Relaxed structures from a DFT study of these cases:
- an O vacancy with added H near the interface of amorphous Al2O3 on amorphous In3GaZn2O8
- an O vacancy near the interface of amorphous Al2O3 on amorphous In3GaZn2O8

They can include metastable forms and reference structures, such as a clean host or a free molecule. Learned potentials proposed many of the starting structures, and made any amorphous part.

A periodic cell (Al52Ga10HIn30O157Zn20, charge +1), relaxed in HSE06:
270
Lattice="11 0 0 0 11 0 0 0 26.1985" pbc="T T T"
O 7.454 9.464 0.246
In 8.302 3.522 0.285
O 5.586 7.058 0.471
In 2.609 3.771 0.613
O 1.171 7.594 0.657
O 10.88 10.427 0.658
Zn 3.48 0.353 0.783
Zn 6.745 0.153 0.862
Ga 5.778 5.222 1.034
O 9.344 5.181 0.953
In 3.511 7.403 1.033
O 6.003 3.166 1.108
In 9.254 9.208 1.199
O 3.911 5.187 1.408
In 0.139 6.033 1.531
Zn 1.222 9.416 1.616
O 3.173 9.587 1.626
O 9.154 2.329 1.704
Zn 0.005 2.629 1.713
O 3.281 2.066 1.885
O 1.102 4.161 2.202
O 9.481 7.506 2.371
O 5.682 0.115 2.455
O 0.825 1.051 2.582
O 6.576 5.673 2.707
Zn 8.502 5.705 2.672
O 8.731 10.56 2.701
In 5.33 2.154 2.773
O 3.87 7.282 3.07
Ga 10.361 0.158 3.36
Zn 4.114 5.201 3.416
Ga 2.334 1.598 3.484
O 0.255 9.48 3.512
In 4.228 9.495 3.495
Zn 8.834 2.697 3.569
O 0.605 6.588 3.593
O 7.111 1.953 3.937
O 9.487 4.496 3.981
Ga 10.197 7.802 4.107
O 6.102 8.927 4.122
O 4.731 3.544 4.163
In 7.232 10.693 4.246
O 3.459 0.365 4.277
In 0.68 4.494 4.324
Zn 2.349 7.152 4.333
O 9.99 1.442 4.599
In 6.466 6.925 4.57
O 2.678 5.317 4.841
O 1.772 2.667 4.882
O 8.562 7.165 4.974
O 2.961 8.76 5.195
Zn 1.187 9.561 5.295
In 6.297 2.895 5.619
O 6.877 5.016 5.653
O 8.749 10.16 5.701
O 10.858 8.159 5.857
Zn 4.28 0.523 6.04
O 6.29 0.506 5.996
In 8.973 4.986 6.04
O 5.157 6.95 6.223
In 3.115 3.944 6.255
O 0.114 4.915 6.27
In 9.193 1.038 6.501
Zn 1.169 1.637 6.518
O 4.494 2.417 6.589
O 8.11 2.947 6.723
O 1.138 10.695 6.82
In 8.891 8.418 6.878
Zn 0.376 6.632 7.047
In 3.908 8.285 7.101
Zn 5.87 5.503 7.291
O 10.599 2.108 7.467
O 9.349 6.429 7.62
O 4.304 10.309 7.599
O 2.127 2.849 7.757
O 1.803 7.791 7.826
O 7.152 8.741 7.978
In 6.444 10.767 7.998
O 4.178 4.736 8.061
Ga 0.942 9.494 8.176
O 8.368 0.573 8.411
In 4.009 2.538 8.694
In 7.781 2.786 8.831
O 10.197 9.13 8.753
O 5.96 1.728 8.912
O 6.824 4.838 8.89
In 0.365 3.021 9.118
Zn 8.632 5.61 9.239
O 4.367 8.04 9.204
O 9.426 3.852 9.701
Zn 2.276 7.531 9.788
O 1.827 9.668 9.796
In 3.96 10.106 9.85
In 6.549 8.162 9.88
O 3.291 1.069 9.98
In 4.812 5.224 10.031
In 9.252 0.111 10.214
O 6.069 10.191 10.178
O 10.88 1.312 10.32
Ga 10.153 8.074 10.322
O 1.808 3.784 10.38
O 8.503 7.213 10.397
O 0.529 6.935 10.609
Zn 1.534 0.449 10.652
O 4.603 3.277 10.699
Zn 5.946 1.665 10.924
O 7.959 1.696 10.891
O 3.201 6.333 11.033
O 5.995 6.523 11.122
O 9.844 9.529 11.511
Ga 2.97 2.825 11.559
In 1.41 5.352 11.826
In 9.201 2.996 11.868
O 3.708 9.535 12.014
Zn 7.855 6.423 12.141
O 2.091 1.362 12.295
In 4.465 7.487 12.283
O 10.847 4.003 12.396
O 7.927 4.556 12.599
O 5.347 1.231 12.695
O 6.208 8.55 12.716
O 2.893 4.149 12.84
Zn 5.513 10.342 12.789
O 10.027 1.433 13.317
Ga 9.916 8.982 13.3
O 8.684 7.605 13.499
Ga 0.847 1.464 13.599
In 2.468 9.45 13.673
O 0.62 8.411 13.763
O 0.867 5.699 13.972
O 3.414 7.521 14.018
Al 10.951 4.238 14.116
Ga 5.896 2.05 14.216
O 5.676 3.893 14.266
Al 7.525 4.221 14.283
Zn 3.853 4.507 14.364
O 7.701 2.422 14.474
In 7.109 8.505 14.591
O 1.391 10.993 14.576
O 0.932 2.915 14.738
O 6.346 10.45 14.683
O 9.434 9.955 14.824
O 9.439 4.514 14.977
Al 0.747 7.092 14.95
In 9.14 1.096 15.216
O 7.279 5.696 15.367
O 3.05 9.363 15.75
O 5.244 1.567 15.94
O 4.055 5.754 15.937
Al 8.98 5.949 15.938
O 10.202 7.25 15.861
Al 3.635 7.615 15.863
O 5.618 7.668 15.967
O 1.919 6.846 16.219
Al 6.146 0.057 16.294
O 3.002 3.518 16.32
Al 9.769 8.963 16.289
Al 1.824 10.536 16.276
Al 5.778 5.842 16.409
Al 1.213 2.653 16.483
O 8.079 8.49 16.61
O 10.381 2.082 16.705
Al 2.399 5.185 16.744
O 7.819 0.414 16.8
O 2.007 1.152 16.933
O 0.292 9.718 16.935
Al 4.542 2.86 16.973
O 0.653 4.291 17.125
O 5.741 4.172 17.255
O 5.503 9.843 17.408
Al 9.779 3.567 17.473
O 8.897 5.139 17.514
Al 6.55 8.277 17.486
O 8.046 2.875 17.887
O 3.86 7.733 17.91
O 6.653 6.4 17.971
Al 7.284 4.457 18.119
O 2.6 10.257 18.234
Al 7.913 1.212 18.364
Al 4.093 9.396 18.354
O 4.198 2.01 18.466
O 2.548 5.302 18.507
Al 2.523 1.133 18.739
Al 0.845 9.61 18.664
O 1.441 2.591 18.934
Al 2.719 6.96 19.003
Al 1.085 4.378 19.096
O 1.321 7.979 19.139
O 6.472 0.59 19.209
O 6.849 8.549 19.242
O 10.169 3.496 19.285
O 10.164 9.079 19.274
O 9.33 0.873 19.381
O 0.787 0.216 19.548
O 10.995 5.739 19.471
Al 10.879 1.854 19.572
Al 7.222 6.825 19.682
O 7.526 4.742 19.889
Al 10.681 7.435 19.903
Al 5.056 1.512 19.96
Al 9.416 5.066 20.056
O 8.919 6.837 20.11
O 4.56 9.356 20.152
Al 6.388 9.982 20.298
Al 9.492 10.338 20.266
O 3.359 0.864 20.432
O 3.37 6.805 20.651
O 5.895 6.362 20.799
O 5.915 2.824 20.937
O 1.741 4.408 21.018
O 7.981 10.235 21.082
O 0.39 1.892 21.313
Al 6.114 4.632 21.28
Al 4.861 7.749 21.312
Al 0.958 0.158 21.416
O 5.565 0.343 21.444
O 2.078 9.767 21.434
Al 3.777 10.44 21.509
O 0.291 7.337 21.589
Al 2.945 5.497 21.739
O 10.44 10.31 21.721
O 9.743 4.789 21.83
O 6.235 8.737 21.944
Al 1.338 3.077 22.119
Al 6.455 1.696 22.249
O 4.322 4.483 22.203
Al 1.767 8.19 22.332
Al 0.196 5.762 22.552
O 3.67 8.371 22.568
Al 7.624 9.497 22.627
O 8.158 2.104 22.762
O 7.178 4.708 22.771
Al 8.724 3.824 22.916
O 1.979 6.343 23.014
O 2.68 2.358 23.067
O 1.033 0.269 23.264
O 0.638 4.086 23.338
O 3.904 10.911 23.347
Al 4.109 3.294 23.496
O 9.079 8.94 23.477
Al 10.673 9.995 23.454
O 5.568 2.299 23.671
O 5.235 6.477 23.669
O 7.038 10.907 23.657
Al 2.51 0.785 23.936
O 0.867 8.652 23.907
Al 4.275 7.799 24.101
Al 8.327 1.067 24.248
Al 6.642 5.69 24.159
O 10.588 6.375 24.194
Al 5.346 10.745 24.351
Al 9.322 7.537 24.504
O 9.889 0.324 24.569
O 9.311 3.797 24.579
O 7.648 7.06 24.771
O 5.354 9.039 24.812
Al 0.041 4.055 24.97
Al 1.298 7.05 24.965
O 3.034 7.422 25.224
O 4.008 3.353 25.272
O 6.577 4.576 25.526
O 2.094 0.586 25.609
O 7.451 1.742 25.617
Al 5.681 2.548 25.579
Al 0.293 0.724 25.721
O 5.111 0.725 25.823
O 1.19 5.165 25.808
Al 6.565 8.145 25.763
O 0.364 2.532 25.906
H 9.824 8.096 25.94

A periodic cell (Al52Ga10In30O158Zn20), relaxed in r2SCAN:
270
Lattice="11 0 0 0 11 0 0 0 26.1985" pbc="T T T"
In 8.319 3.562 0.192
O 5.854 7.021 0.514
O 0.497 7.616 0.541
O 10.973 10.584 0.624
Zn 3.554 0.357 0.72
In 2.621 3.761 0.678
Ga 5.809 5.125 1.029
O 9.226 5.181 0.992
O 5.938 3.141 1.118
In 3.827 7.455 1.125
In 9.783 8.994 1.255
O 3.938 5.223 1.426
Zn 7.75 0.775 1.466
In 0.067 5.896 1.626
O 9.071 2.244 1.656
Zn 0.022 2.279 1.712
O 3.243 9.61 1.655
O 3.268 2.015 1.884
Zn 1.367 10.068 1.888
O 1 3.962 2.202
O 6.09 0.135 2.289
O 9.4 7.408 2.532
O 8.851 10.497 2.582
Zn 8.387 5.69 2.706
O 0.891 0.838 2.793
In 5.33 2.03 2.78
O 6.476 5.56 2.786
O 4.01 7.283 3.162
Zn 4.291 5.161 3.443
Ga 2.422 1.584 3.546
Zn 8.881 2.805 3.562
O 0.666 6.517 3.617
O 0.249 9.378 3.55
In 4.261 9.456 3.581
Ga 10.248 10.98 3.77
O 7.204 1.968 3.917
O 9.5 4.566 3.993
O 3.764 0.453 4.207
O 4.743 3.446 4.174
Ga 10.225 7.673 4.193
O 6.149 8.928 4.194
In 7.252 10.679 4.203
In 0.719 4.408 4.355
Zn 2.411 7.102 4.351
O 10.05 1.601 4.593
In 6.467 6.913 4.636
O 2.746 5.266 4.785
O 1.844 2.613 4.946
O 8.571 7.166 5.123
O 2.99 8.743 5.218
Zn 1.209 9.476 5.337
O 9.047 10.232 5.43
In 6.347 2.909 5.606
O 6.883 5.019 5.688
O 10.918 8.089 5.918
O 6.446 0.504 6.022
Zn 4.391 0.534 6.067
In 9.002 5.023 6.096
In 3.188 3.948 6.264
O 0.16 4.867 6.313
O 5.162 6.94 6.296
In 9.184 1.119 6.476
Zn 1.252 1.584 6.569
O 4.566 2.405 6.629
O 8.166 3.006 6.755
O 1.234 10.649 6.826
In 8.967 8.443 6.911
Zn 0.45 6.566 7.136
In 3.929 8.29 7.168
Zn 5.905 5.505 7.348
O 10.674 1.974 7.539
O 4.334 10.341 7.628
O 9.449 6.442 7.703
O 2.165 2.857 7.768
O 1.842 7.776 7.895
O 7.224 8.771 8.004
O 4.21 4.74 8.104
In 6.466 10.782 8.054
Ga 0.987 9.492 8.214
O 8.405 0.57 8.37
In 4.038 2.562 8.726
O 10.224 9.168 8.787
O 5.981 1.732 8.933
In 7.806 2.801 8.862
O 6.872 4.846 8.937
In 0.413 3.047 9.112
Zn 8.681 5.618 9.28
O 4.411 8.073 9.292
O 9.481 3.867 9.72
Zn 2.334 7.513 9.84
O 1.837 9.692 9.849
In 3.972 10.151 9.893
O 3.264 1.123 10.045
In 6.609 8.196 9.957
In 4.878 5.217 10.078
In 9.291 0.083 10.177
O 6.099 10.246 10.226
Ga 10.209 8.061 10.345
O 10.85 1.393 10.431
O 1.864 3.745 10.413
O 8.552 7.216 10.438
O 0.587 6.922 10.647
Zn 1.484 0.455 10.683
O 4.671 3.267 10.747
Zn 5.999 1.673 10.946
O 7.98 1.681 10.88
O 3.246 6.306 11.084
O 6.064 6.501 11.196
O 9.906 9.523 11.528
Ga 3.029 2.726 11.562
In 9.29 2.954 11.831
In 1.466 5.307 11.858
O 3.741 9.55 12.02
Zn 7.91 6.357 12.145
O 2.106 1.288 12.347
In 4.517 7.503 12.294
O 10.853 4.059 12.453
O 7.976 4.504 12.613
O 6.272 8.617 12.649
O 5.293 1.266 12.695
Zn 5.526 10.383 12.76
O 2.89 4.043 12.867
O 10.013 1.427 13.32
Ga 9.923 8.952 13.293
O 8.707 7.547 13.518
Ga 0.836 1.451 13.615
In 2.445 9.467 13.624
O 0.621 8.365 13.75
O 3.403 7.529 13.998
O 0.967 5.637 14.11
Ga 5.867 2.074 14.211
Al 10.96 4.23 14.18
O 5.672 3.922 14.268
Al 7.531 4.207 14.289
Zn 3.844 4.54 14.332
O 7.674 2.415 14.515
In 7.13 8.533 14.551
O 1.289 10.936 14.562
O 6.318 10.464 14.663
O 0.892 2.87 14.783
O 9.378 9.924 14.804
Al 0.75 7.093 14.975
O 9.443 4.495 15.065
In 9.14 1.091 15.216
O 7.268 5.691 15.366
O 3.06 9.393 15.717
Al 3.629 7.642 15.83
O 5.207 1.584 15.933
O 4.017 5.766 15.896
Al 8.955 5.987 15.95
O 10.202 7.258 15.874
O 5.598 7.675 15.92
Al 1.798 10.525 16.238
Al 6.113 0.074 16.271
O 2.949 3.538 16.327
O 1.914 6.926 16.266
Al 9.738 8.96 16.284
Al 5.741 5.844 16.367
Al 1.19 2.659 16.543
O 8.056 8.46 16.605
Al 2.347 5.212 16.692
O 7.796 0.406 16.781
O 10.354 2.08 16.758
O 2.009 1.138 16.869
Al 4.491 2.882 16.947
O 0.255 9.73 16.906
O 0.591 4.353 17.083
O 5.69 4.19 17.244
Al 9.747 3.629 17.407
O 5.472 9.851 17.377
O 8.869 5.211 17.547
Al 6.507 8.274 17.451
O 8.007 2.927 17.825
O 3.849 7.745 17.876
O 6.593 6.414 17.954
Al 7.241 4.502 18.096
O 2.552 10.253 18.197
Al 7.862 1.268 18.309
Al 4.048 9.412 18.298
O 4.123 2.027 18.432
O 2.508 5.327 18.463
Al 0.788 9.634 18.625
Al 2.464 1.131 18.682
O 1.372 2.603 18.774
Al 2.651 6.995 18.924
O 6.399 0.637 19.124
Al 1.048 4.405 19.073
O 1.269 8.026 19.147
O 6.797 8.569 19.207
O 10.098 9.113 19.236
O 9.276 0.923 19.325
O 10.14 3.548 19.253
O 0.768 0.242 19.488
Al 10.832 1.883 19.502
O 10.999 5.794 19.526
Al 7.172 6.847 19.673
Al 4.991 1.559 19.908
O 7.481 4.784 19.865
Al 10.633 7.492 19.94
Al 9.393 5.109 20.031
O 8.876 6.877 20.1
O 4.476 9.398 20.101
Al 6.303 10.027 20.193
Al 9.386 10.382 20.185
O 3.256 0.909 20.408
O 3.282 6.865 20.592
O 5.828 6.393 20.791
O 5.866 2.846 20.855
O 1.782 4.305 20.881
O 7.872 10.313 20.999
O 0.39 1.913 21.247
Al 6.054 4.638 21.219
Al 4.766 7.773 21.275
Al 0.965 0.179 21.359
O 5.483 0.397 21.366
O 2.079 9.769 21.488
Al 3.764 10.516 21.465
Al 2.908 5.459 21.599
O 10.383 10.442 21.596
O 0.206 7.476 21.66
O 9.73 4.838 21.811
O 6.095 8.799 21.871
Al 1.337 3.085 22.077
O 4.291 4.494 22.116
Al 6.367 1.743 22.213
Al 1.832 8.107 22.29
Al 7.441 9.59 22.535
Al 0.129 5.843 22.616
O 8.096 2.117 22.69
O 7.132 4.641 22.67
O 3.661 8.223 22.667
Al 8.705 3.828 22.846
O 1.946 6.26 22.854
O 2.683 2.353 23.028
O 0.955 0.293 23.292
O 0.634 4.095 23.305
O 8.889 9.07 23.271
Al 10.34 10.261 23.312
O 3.9 10.833 23.314
Al 4.07 3.375 23.498
O 5.539 2.398 23.632
O 6.905 10.976 23.609
Al 2.528 0.769 23.889
O 5.132 6.284 23.856
Al 6.64 5.574 24.082
O 1.28 8.473 24.109
Al 8.18 1.145 24.212
O 10.565 6.479 24.233
Al 4.254 7.671 24.23
O 7.716 6.906 24.408
Al 9.321 7.782 24.444
O 10.959 8.996 24.398
Al 5.299 10.654 24.412
O 9.746 0.471 24.502
O 9.318 3.797 24.503
Al 0.053 3.983 24.941
O 5.491 8.928 24.869
Al 1.212 6.931 25.218
O 3.966 3.401 25.273
O 3.017 7.296 25.438
Al 0.32 0.696 25.509
O 6.587 4.504 25.489
O 2.133 0.61 25.561
O 7.42 1.773 25.638
Al 5.624 2.512 25.582
Al 6.857 7.939 25.625
O 5.002 0.769 25.713
O 1.148 5.118 25.84
O 0.302 2.474 25.881
O 8.471 8.628 25.915
